Relaxed structures from a DFT study of HfO2 (P21/c); baddeleyite structure, axes a < b < c, β = 100°, in hydrostatic tension

They can include metastable forms, forms that only their symmetry keeps from distorting, and reference structures, such as a clean host or a free molecule. Many lattices were held, and may come from another functional.

The crystal (HfO2), relaxed in r2SCAN with its hydrostatic tensile strain held at 0.8%:
{"group": "P2_1/c", "cell": {"a": 5.158, "b": 5.196, "c": 5.344, "beta": 99.74}, "sites": [["Hf", "4e", 0.2755, 0.0427, 0.208], ["O", "4e", 0.0665, 0.1732, 0.8506], ["O", "4e", 0.4505, 0.7431, 0.9762]]}

The crystal (HfO2), relaxed in r2SCAN with its hydrostatic tensile strain held at 2%:
{"group": "P2_1/c", "cell": {"a": 5.223, "b": 5.241, "c": 5.424, "beta": 99.95}, "sites": [["Hf", "4e", 0.2261, 0.5447, 0.7913], ["O", "4e", 0.0457, 0.2433, 0.0297], ["O", "4e", 0.4361, 0.678, 0.1439]]}

The crystal (HfO2), relaxed in r2SCAN with its hydrostatic tensile strain held at 1.4%:
{"group": "P2_1/c", "cell": {"a": 5.191, "b": 5.217, "c": 5.385, "beta": 99.85}, "sites": [["Hf", "4e", 0.2254, 0.5435, 0.2917], ["O", "4e", 0.0477, 0.2434, 0.5264], ["O", "4e", 0.4352, 0.6763, 0.646]]}

The crystal (HfO2), relaxed in r2SCAN with its hydrostatic tensile strain held at 4%:
{"group": "P2_1/c", "cell": {"a": 5.439, "b": 5.223, "c": 5.699, "beta": 107.91}, "sites": [["Hf", "4e", 0.2499, 0.5804, 0.2501], ["O", "4e", 0.0137, 0.7102, 0.8924], ["O", "4e", 0.486, 0.7098, 0.608]]}

The crystal (HfO2), relaxed in r2SCAN with its hydrostatic tensile strain held at 1.7%:
{"group": "P2_1/c", "cell": {"a": 5.207, "b": 5.228, "c": 5.405, "beta": 99.9}, "sites": [["Hf", "4e", 0.2258, 0.5441, 0.7915], ["O", "4e", 0.0466, 0.2434, 0.0282], ["O", "4e", 0.4358, 0.6774, 0.1447]]}

The crystal (HfO2), relaxed in r2SCAN with its hydrostatic tensile strain held at 2.5%:
{"group": "P2_1/c", "cell": {"a": 5.248, "b": 5.263, "c": 5.458, "beta": 100.12}, "sites": [["Hf", "4e", 0.227, 0.5467, 0.2898], ["O", "4e", 0.0432, 0.2428, 0.5346], ["O", "4e", 0.4373, 0.6793, 0.6416]]}

The crystal (HfO2), relaxed in r2SCAN with its hydrostatic tensile strain held at 3.5%:
{"group": "P2_1/c", "cell": {"a": 5.391, "b": 5.203, "c": 5.663, "beta": 106.81}, "sites": [["Hf", "4e", 0.2499, 0.5767, 0.2501], ["O", "4e", 0.0117, 0.715, 0.8973], ["O", "4e", 0.4882, 0.7149, 0.603]]}

The crystal (HfO2), relaxed in r2SCAN with its hydrostatic tensile strain held at 3.25%:
{"group": "P2_1/c", "cell": {"a": 5.286, "b": 5.301, "c": 5.525, "beta": 101.6}, "sites": [["Hf", "4e", 0.2303, 0.5573, 0.2807], ["O", "4e", 0.0319, 0.2375, 0.5532], ["O", "4e", 0.4439, 0.6823, 0.6356]]}

The crystal (HfO2), relaxed in r2SCAN with its hydrostatic tensile strain held at 3%:
{"group": "P2_1/c", "cell": {"a": 5.273, "b": 5.288, "c": 5.495, "beta": 100.59}, "sites": [["Hf", "4e", 0.2283, 0.5508, 0.7866], ["O", "4e", 0.0388, 0.241, 0.0424], ["O", "4e", 0.4393, 0.6804, 0.1391]]}

The crystal (HfO2), relaxed in PBEsol with its hydrostatic tensile strain held at 0.8%:
{"group": "P2_1/c", "cell": {"a": 5.146, "b": 5.194, "c": 5.328, "beta": 99.91}, "sites": [["Hf", "4e", 0.2237, 0.5438, 0.792], ["O", "4e", 0.05, 0.2427, 0.0224], ["O", "4e", 0.4331, 0.6709, 0.1514]]}

The crystal (HfO2), relaxed in PBEsol with its hydrostatic tensile strain held at 2%:
{"group": "P2_1/c", "cell": {"a": 5.213, "b": 5.238, "c": 5.408, "beta": 100.16}, "sites": [["Hf", "4e", 0.2253, 0.5458, 0.7913], ["O", "4e", 0.0459, 0.243, 0.0274], ["O", "4e", 0.4361, 0.6764, 0.1454]]}

The crystal (HfO2), relaxed in PBEsol with its hydrostatic tensile strain held at 1.4%:
{"group": "P2_1/c", "cell": {"a": 5.18, "b": 5.214, "c": 5.369, "beta": 100.04}, "sites": [["Hf", "4e", 0.2246, 0.5446, 0.2917], ["O", "4e", 0.0479, 0.2431, 0.5247], ["O", "4e", 0.435, 0.6744, 0.6478]]}

The crystal (HfO2), relaxed in PBEsol with its hydrostatic tensile strain held at 4%:
{"group": "P2_1/c", "cell": {"a": 5.427, "b": 5.216, "c": 5.685, "beta": 107.94}, "sites": [["Hf", "4e", 0.2499, 0.5805, 0.2501], ["O", "4e", 0.0131, 0.7108, 0.8931], ["O", "4e", 0.4866, 0.7105, 0.6073]]}

The crystal (HfO2), relaxed in PBEsol with its hydrostatic tensile strain held at 1.7%:
{"group": "P2_1/c", "cell": {"a": 5.197, "b": 5.226, "c": 5.388, "beta": 100.1}, "sites": [["Hf", "4e", 0.225, 0.5452, 0.2915], ["O", "4e", 0.0469, 0.2431, 0.5262], ["O", "4e", 0.4357, 0.6756, 0.6464]]}

The crystal (HfO2), relaxed in PBEsol with its hydrostatic tensile strain held at 2.5%:
{"group": "P2_1/c", "cell": {"a": 5.239, "b": 5.261, "c": 5.439, "beta": 100.32}, "sites": [["Hf", "4e", 0.2261, 0.5477, 0.29], ["O", "4e", 0.0434, 0.2425, 0.5316], ["O", "4e", 0.4371, 0.6775, 0.6434]]}

The crystal (HfO2), relaxed in PBEsol with its hydrostatic tensile strain held at 3.5%:
{"group": "P2_1/c", "cell": {"a": 5.38, "b": 5.196, "c": 5.648, "beta": 106.86}, "sites": [["Hf", "4e", 0.2499, 0.5769, 0.2501], ["O", "4e", 0.011, 0.7157, 0.898], ["O", "4e", 0.4887, 0.7154, 0.6023]]}

The crystal (HfO2), relaxed in PBEsol with its hydrostatic tensile strain held at 3.25%:
{"group": "P2_1/c", "cell": {"a": 5.276, "b": 5.299, "c": 5.499, "beta": 101.35}, "sites": [["Hf", "4e", 0.2713, 0.0555, 0.2168], ["O", "4e", 0.0585, 0.1795, 0.8613], ["O", "4e", 0.465, 0.7388, 0.9531]]}

The crystal (HfO2), relaxed in PBEsol with its hydrostatic tensile strain held at 3%:
{"group": "P2_1/c", "cell": {"a": 5.263, "b": 5.286, "c": 5.475, "beta": 100.75}, "sites": [["Hf", "4e", 0.2726, 0.0515, 0.213], ["O", "4e", 0.0609, 0.1786, 0.859], ["O", "4e", 0.4607, 0.7409, 0.961]]}

The crystal (HfO2), relaxed in RPBE with its hydrostatic tensile strain held at 0.8%:
{"group": "P2_1/c", "cell": {"a": 5.243, "b": 5.268, "c": 5.448, "beta": 99.89}, "sites": [["Hf", "4e", 0.226, 0.5453, 0.7909], ["O", "4e", 0.0465, 0.2432, 0.0299], ["O", "4e", 0.4364, 0.6781, 0.1443]]}

The crystal (HfO2), relaxed in RPBE with its hydrostatic tensile strain held at 2%:
{"group": "P2_1/c", "cell": {"a": 5.303, "b": 5.324, "c": 5.541, "beta": 100.93}, "sites": [["Hf", "4e", 0.2291, 0.5541, 0.7837], ["O", "4e", 0.0368, 0.2397, 0.0473], ["O", "4e", 0.4418, 0.6819, 0.1376]]}

The crystal (HfO2), relaxed in RPBE with its hydrostatic tensile strain held at 1.4%:
{"group": "P2_1/c", "cell": {"a": 5.274, "b": 5.294, "c": 5.491, "beta": 100.12}, "sites": [["Hf", "4e", 0.2271, 0.5476, 0.7892], ["O", "4e", 0.0435, 0.2426, 0.0355], ["O", "4e", 0.4381, 0.6801, 0.1414]]}

The crystal (HfO2), relaxed in RPBE with its hydrostatic tensile strain held at 1.7%:
{"group": "P2_1/c", "cell": {"a": 5.288, "b": 5.308, "c": 5.514, "beta": 100.32}, "sites": [["Hf", "4e", 0.2278, 0.5497, 0.7875], ["O", "4e", 0.0412, 0.2418, 0.0398], ["O", "4e", 0.4391, 0.6808, 0.14]]}
